Relaxed surfaces of SiTe7Li2Cu4Na4 (C2221)

Miller indices refer to the conventional cell with roughly a = 44.9 Å, b = 6.2 Å, c = 6.2 Å. A slab's termination, or an adsorbate's site, needn't be the most stable one. Unless it was free, the lattice is the bulk crystal's, which may come from another functional.

A (100) slab (8 Cu, 4 Li, 8 Na, 2 Si and 14 Te atoms), relaxed in r2SCAN with the first 16 atoms held:
36
Lattice="6.1409 0 0 0 6.2479 0 0 0 35.1331" pbc="T T F"
Si 0 0 12.759
Te 1.535 1.568 14.031
Te 4.606 4.68 14.031
Si 3.07 0 15.302
Te 4.538 1.541 16.687
Te 1.603 4.707 16.687
Cu 0 0 18.177
Li 0 3.124 18.218
Cu 3.07 3.124 18.224
Li 3.07 0 18.336
Te 1.496 1.583 19.85
Te 4.645 4.665 19.85
Na 4.587 1.557 20.651
Na 1.554 4.691 20.651
Na 1.525 1.567 23.068
Na 4.616 4.681 23.068
Na 4.625 1.555 7.515
Na 1.516 4.692 7.515
Te 1.574 1.581 8.19
Te 4.567 4.667 8.19
Li 0 0 9.738
Cu 0 3.124 9.846
Li 3.07 3.124 9.842
Cu 3.07 0 9.89
Te 4.67 1.543 11.38
Te 1.471 4.705 11.38
Te 4.601 1.56 23.826
Te 1.54 4.688 23.826
Cu 0 0 25.385
Cu 3.07 0 25.387
Cu 0 3.124 25.384
Cu 3.07 3.124 25.387
Te 1.534 1.563 26.987
Te 4.607 4.685 26.987
Na 4.605 1.562 27.587
Na 1.536 4.686 27.587

A (310) slab (16 Cu, 8 Li, 16 Na, 4 Si and 28 Te atoms), relaxed in r2SCAN:
72
Lattice="6.1409 0 0 0 24.5865 0 0 0 25.4696" pbc="T T F"
Te 1.421 1.936 7.297
Te 1.631 17.475 7.618
Te 4.644 9.733 7.698
Na 4.641 16.793 7.782
Na 1.573 9.116 7.899
Li 0.031 4.027 8.068
Te 4.579 24.063 8.303
Li 0.067 19.508 8.407
Cu 2.667 3.62 8.801
Na 1.582 14.509 8.797
Cu 2.778 19.364 8.902
Na 4.585 6.907 8.964
Cu 3.411 11.58 9.019
Cu 5.87 11.581 9.019
Te 4.646 13.874 9.037
Te 1.546 5.979 9.111
Si 0.044 1.207 9.233
Te 1.617 21.614 9.233
Te 4.741 3.111 10.202
Si 3.062 23.478 10.233
Te 4.684 18.644 10.504
Te 1.567 10.885 10.628
Na 1.515 17.72 10.834
Na 4.627 9.931 11.033
Te 1.494 0.595 11.24
Li 3.038 5.003 11.219
Cu 0.056 5.072 11.234
Cu 3.34 12.902 11.22
Cu 5.941 12.903 11.22
Cu 0.001 20.805 11.226
Li 3.06 20.652 11.332
Na 4.639 15.638 11.714
Na 1.513 7.828 11.751
Te 1.572 14.821 12.041
Te 4.548 7.069 12.113
Te 4.543 22.741 12.159
Te 1.473 4.227 13.311
Te 4.642 12.147 13.429
Te 1.477 19.899 13.356
Na 4.583 19.14 13.719
Na 1.568 11.33 13.756
Li 6.13 6.316 14.138
Te 4.565 1.786 14.229
Cu 3.071 6.163 14.243
Cu 0.27 14.066 14.25
Cu 2.871 14.065 14.25
Cu 3.127 21.896 14.235
Li 6.109 21.965 14.25
Na 1.556 17.037 14.436
Na 4.586 9.248 14.635
Te 4.638 16.083 14.842
Te 1.613 8.324 14.966
Si 6.132 3.49 15.236
Te 1.671 23.857 15.268
Si 3.115 1.174 16.237
Te 4.687 5.354 16.237
Te 1.576 13.094 16.433
Te 4.617 20.99 16.358
Cu 0.341 15.388 16.45
Cu 2.799 15.387 16.451
Na 1.515 20.061 16.506
Cu 5.848 7.604 16.568
Na 4.653 12.459 16.672
Cu 5.738 23.348 16.669
Li 3.137 7.46 17.062
Te 1.508 2.905 17.166
Li 3.101 22.941 17.401
Na 4.643 17.852 17.571
Na 1.57 10.175 17.688
Te 1.573 17.235 17.772
Te 4.701 9.493 17.852
Te 4.492 0.446 18.172

A (110) slab (16 Cu, 8 Li, 16 Na, 4 Si and 28 Te atoms), relaxed in r2SCAN with the first 35 atoms held:
72
Lattice="6.1409 0 0 0 22.9439 0 0 0 28.8767" pbc="T T F"
Na 4.587 16.597 11.742
Te 1.496 17.394 11.658
Cu 0 4.58 11.822
Li 3.07 4.574 11.822
Na 1.525 14.204 12.08
Te 4.6 13.447 12.177
Te 1.529 10.347 12.608
Na 4.596 9.591 12.705
Na 1.516 7.198 13.044
Li 0 19.22 12.963
Cu 3.07 19.215 12.964
Te 4.566 6.401 13.127
Te 1.468 3.272 13.6
Te 4.606 0.637 13.934
Cu 0 12.114 13.94
Cu 3.07 12.109 13.94
Te 1.603 20.953 14.323
Te 4.645 17.814 14.712
Na 1.554 17.024 14.847
Cu 3.07 4.959 14.923
Li 0 5.116 14.901
Na 4.616 14.628 15.166
Si 0 2.11 15.314
Te 1.541 13.874 15.277
Te 4.612 10.772 15.698
Si 3.07 22.535 15.661
Na 1.545 10.017 15.809
Na 4.625 7.622 16.128
Li 3.07 19.529 16.074
Cu 0 19.686 16.052
Te 1.575 6.832 16.263
Te 4.673 3.692 16.652
Te 1.535 1.064 17.041
Cu 0 12.537 17.035
Cu 3.07 12.532 17.035
Te 1.383 2.445 7.329
Te 4.583 22.725 7.723
Te 1.635 20.046 8.05
Li 6.136 4.28 8.588
Si 0.024 1.252 9.038
Cu 2.642 3.729 9.169
Te 4.608 10.05 9.413
Si 2.997 21.661 9.374
Na 1.538 9.302 9.495
Li 2.989 18.64 9.772
Te 1.531 5.979 10.005
Na 4.57 6.974 10.033
Cu 0.383 19.303 10.166
Te 4.699 2.884 10.428
Te 1.513 0.196 10.821
Te 4.476 20.445 11.147
Cu 3.34 11.439 11.17
Cu 5.863 11.443 11.172
Te 4.549 21.402 17.405
Cu 5.856 5.704 17.666
Te 1.429 18.346 17.849
Na 4.626 17.373 17.983
Li 3.095 5.441 18.088
Na 1.525 15.317 18.202
Te 4.595 14.294 18.282
Te 1.546 10.998 18.783
Na 4.623 10.283 18.935
Cu 3.377 19.695 18.898
Te 4.678 7.146 19.397
Na 1.543 7.911 19.405
Li 6.055 20.053 19.391
Cu 0.299 13.127 19.573
Cu 2.746 13.146 19.586
Te 4.452 18.614 20.94
Na 1.463 17.686 21.101
Na 4.549 15.368 21.329
Te 1.492 14.541 21.372

A (710) slab (24 Cu, 12 Li, 24 Na, 6 Si and 42 Te atoms), relaxed in r2SCAN:
108
Lattice="6.1409 0 0 0 31.5414 0 0 0 27.0801" pbc="T T F"
Te 4.611 0.52 7.435
Te 4.661 27.587 7.364
Li 3.118 29.898 7.368
Na 1.545 22.761 7.485
Te 4.991 8.814 7.684
Te 4.616 22.681 7.759
Te 4.599 4.651 7.923
Na 1.407 13.19 7.9
Te 4.624 18.321 7.9
Na 1.543 27.11 7.863
Cu 5.736 29.848 7.896
Si 6.041 6.65 8.235
Te 4.417 12.911 8.359
Na 1.554 17.859 8.353
Cu 3.406 20.519 8.538
Cu 5.829 20.523 8.539
Cu 5.725 10.827 8.966
Na 4.631 25.372 9.478
Cu 3.148 0.416 9.559
Li 6.007 0.369 9.631
Te 1.588 2.574 9.703
Te 1.539 29.743 9.665
Na 4.591 15.877 9.812
Si 3.048 4.614 9.95
Li 3.323 8.807 9.929
Te 1.557 24.616 10.054
Te 1.502 6.676 10.194
Te 1.546 20.427 10.247
Cu 3.333 22.574 10.168
Cu 5.915 22.576 10.164
Na 4.528 29.007 10.292
Li 6.023 13.138 10.536
Te 1.542 15.253 10.548
Te 1.54 10.915 10.602
Cu 3.182 13.063 10.687
Na 4.607 19.563 10.961
Cu 0.012 2.547 11.869
Na 1.535 27.309 11.856
Te 4.651 0.27 11.985
Li 3.081 2.442 11.963
Te 4.57 4.706 11.992
Na 1.513 17.926 12.334
Cu 0.175 24.513 12.297
Cu 2.929 24.515 12.303
Te 4.722 8.767 12.448
Na 1.558 31.268 12.403
Te 4.628 22.415 12.475
Te 4.615 26.659 12.461
Si 0.037 10.866 12.642
Cu 0.058 15.117 12.842
Li 2.996 15.069 12.777
Te 4.721 12.915 12.876
Te 4.558 17.239 12.928
Na 1.565 21.862 13.022
Na 4.635 29.446 14.058
Te 1.488 2.527 14.152
Cu 3.129 4.649 14.238
Te 1.65 6.851 14.204
Li 6.067 4.697 14.303
Si 3.107 8.9 14.438
Te 1.652 10.999 14.633
Te 1.545 24.648 14.619
Te 1.558 28.892 14.605
Na 4.583 1.84 14.746
Na 4.629 20.04 14.677
Cu 3.246 26.794 14.783
Cu 5.999 26.793 14.777
Te 1.5 15.06 15.088
Li 0.011 17.324 15.117
Te 1.581 19.496 15.095
Cu 3.082 17.219 15.211
Na 4.606 23.998 15.224
Na 1.537 0.203 16.12
Cu 0.112 6.703 16.393
Te 4.612 4.513 16.532
Li 2.952 6.628 16.544
Te 4.611 8.851 16.478
Na 1.458 22.3 16.788
Te 4.617 30.881 16.833
Te 4.573 13.09 16.887
Cu 0.262 28.734 16.912
Cu 2.845 28.731 16.916
Te 4.627 26.691 17.026
Si 6.118 15.152 17.13
Li 0.253 10.959 17.151
Na 1.52 3.889 17.268
Te 4.658 17.192 17.377
Li 2.936 19.397 17.449
Te 4.61 21.565 17.415
Cu 0.078 19.35 17.521
Na 1.561 25.936 17.602
Cu 2.654 8.939 18.114
Cu 0.335 30.789 18.542
Cu 2.759 30.784 18.541
Na 4.624 1.907 18.727
Te 1.346 6.855 18.721
Si 2.971 13.116 18.845
Te 1.553 1.445 19.18
Na 4.478 6.576 19.18
Te 1.528 15.115 19.157
Cu 2.666 21.46 19.184
Na 4.613 24.197 19.218
Te 1.545 28.627 19.322
Te 1.921 10.952 19.396
Te 1.54 19.246 19.645
Na 4.616 28.546 19.595
Li 0.047 21.409 19.712
Te 1.59 23.72 19.716
